Relaxed structures: P63/mmc V2AlC(0001) on P-62m Pd2Si(0001)

16 cells of V2AlC(0001) on 3 of Pd2Si(0001), with [1-210] along [1-100]; the film is strained by −2.8% and −2.8% in the plane and +1.5% along its normal. The learned potential PET-MAD placed the film on the substrate, for up to three pairs of terminations. DFT then relaxed up to 6 Å on each side of the interface, with the rest of the substrate held and the rest of the film rigid, and the same atoms of each slab alone.

The strained slab of P63/mmc V2AlC(0001) alone (32 Al, 32 C and 64 V atoms), relaxed in r2SCAN+rVV10:
128
Lattice="0 11.1988 0 -9.6984 -5.5994 0 0 0 25.6" pbc="T T F"
Al -8.885 -3.264 7.258
Al -6.461 -1.864 7.258
Al -8.885 -0.465 7.258
Al -4.036 -0.464 7.258
Al -6.461 0.935 7.258
Al -1.611 0.935 7.258
Al -8.885 2.335 7.258
Al -4.036 2.335 7.258
Al -6.461 3.735 7.258
Al -1.611 3.735 7.258
Al -8.885 5.135 7.258
Al -4.036 5.135 7.258
Al -6.461 6.535 7.258
Al -1.611 6.535 7.258
Al -4.036 7.935 7.258
Al -1.611 9.334 7.258
V -8.078 -1.866 9.431
V -5.654 -0.466 9.431
V -8.078 0.934 9.431
V -3.229 0.934 9.431
V -5.654 2.334 9.431
V -0.804 2.334 9.431
V -8.078 3.734 9.431
V -3.229 3.734 9.431
V -5.654 5.134 9.431
V -0.804 5.134 9.431
V -8.078 6.534 9.431
V -3.229 6.533 9.431
V -5.654 7.933 9.431
V -0.804 7.933 9.431
V -3.229 9.333 9.431
V -0.804 10.733 9.431
C -9.694 -4.665 10.59
C -7.27 -3.265 10.59
C -9.694 -1.865 10.59
C -4.845 -1.865 10.59
C -7.27 -0.466 10.59
C -2.421 -0.465 10.59
C -9.694 0.934 10.59
C -4.845 0.934 10.59
C -7.27 2.334 10.59
C -2.421 2.334 10.59
C -9.694 3.734 10.59
C -4.845 3.734 10.59
C -7.27 5.134 10.59
C -2.421 5.134 10.59
C -4.845 6.534 10.59
C -2.421 7.934 10.59
V -8.887 -3.266 11.748
V -6.462 -1.866 11.748
V -8.887 -0.467 11.748
V -4.037 -0.467 11.748
V -6.462 0.933 11.748
V -1.613 0.933 11.748
V -8.887 2.333 11.748
V -4.037 2.333 11.748
V -6.462 3.733 11.748
V -1.613 3.733 11.748
V -8.887 5.133 11.748
V -4.037 5.133 11.748
V -6.462 6.533 11.748
V -1.613 6.533 11.748
V -4.037 7.932 11.748
V -1.613 9.332 11.748
Al -8.078 -4.665 13.919
Al -5.653 -3.265 13.919
Al -8.078 -1.865 13.919
Al -3.229 -1.865 13.919
Al -5.653 -0.465 13.919
Al -0.804 -0.465 13.919
Al -8.078 0.935 13.919
Al -3.229 0.935 13.919
Al -5.653 2.335 13.919
Al -0.804 2.335 13.919
Al -8.078 3.734 13.919
Al -3.229 3.734 13.919
Al -5.653 5.134 13.919
Al -0.804 5.134 13.919
Al -3.229 6.534 13.919
Al -0.804 7.934 13.919
V -8.886 -3.265 16.085
V -6.462 -1.865 16.085
V -8.886 -0.466 16.085
V -4.037 -0.466 16.085
V -6.462 0.934 16.085
V -1.612 0.934 16.085
V -8.886 2.334 16.085
V -4.037 2.334 16.085
V -6.462 3.734 16.085
V -1.612 3.734 16.085
V -8.886 5.134 16.085
V -4.037 5.134 16.085
V -6.462 6.534 16.085
V -1.612 6.534 16.085
V -4.037 7.934 16.085
V -1.612 9.333 16.085
C -9.695 -4.666 17.258
C -7.27 -3.266 17.258
C -9.695 -1.866 17.258
C -4.846 -1.866 17.258
C -7.27 -0.466 17.258
C -2.421 -0.466 17.258
C -9.695 0.933 17.258
C -4.846 0.934 17.258
C -7.27 2.333 17.258
C -2.421 2.333 17.258
C -9.695 3.733 17.258
C -4.846 3.733 17.258
C -7.27 5.133 17.258
C -2.421 5.133 17.258
C -4.846 6.533 17.258
C -2.421 7.933 17.258
V -8.078 -1.868 18.366
V -5.653 -0.468 18.366
V -8.078 0.932 18.366
V -3.229 0.932 18.366
V -5.653 2.332 18.366
V -0.804 2.332 18.366
V -8.078 3.732 18.366
V -3.229 3.732 18.366
V -5.653 5.131 18.366
V -0.804 5.131 18.366
V -8.078 6.531 18.366
V -3.229 6.531 18.366
V -5.653 7.931 18.366
V -0.804 7.931 18.366
V -3.229 9.331 18.366
V -0.804 10.731 18.366
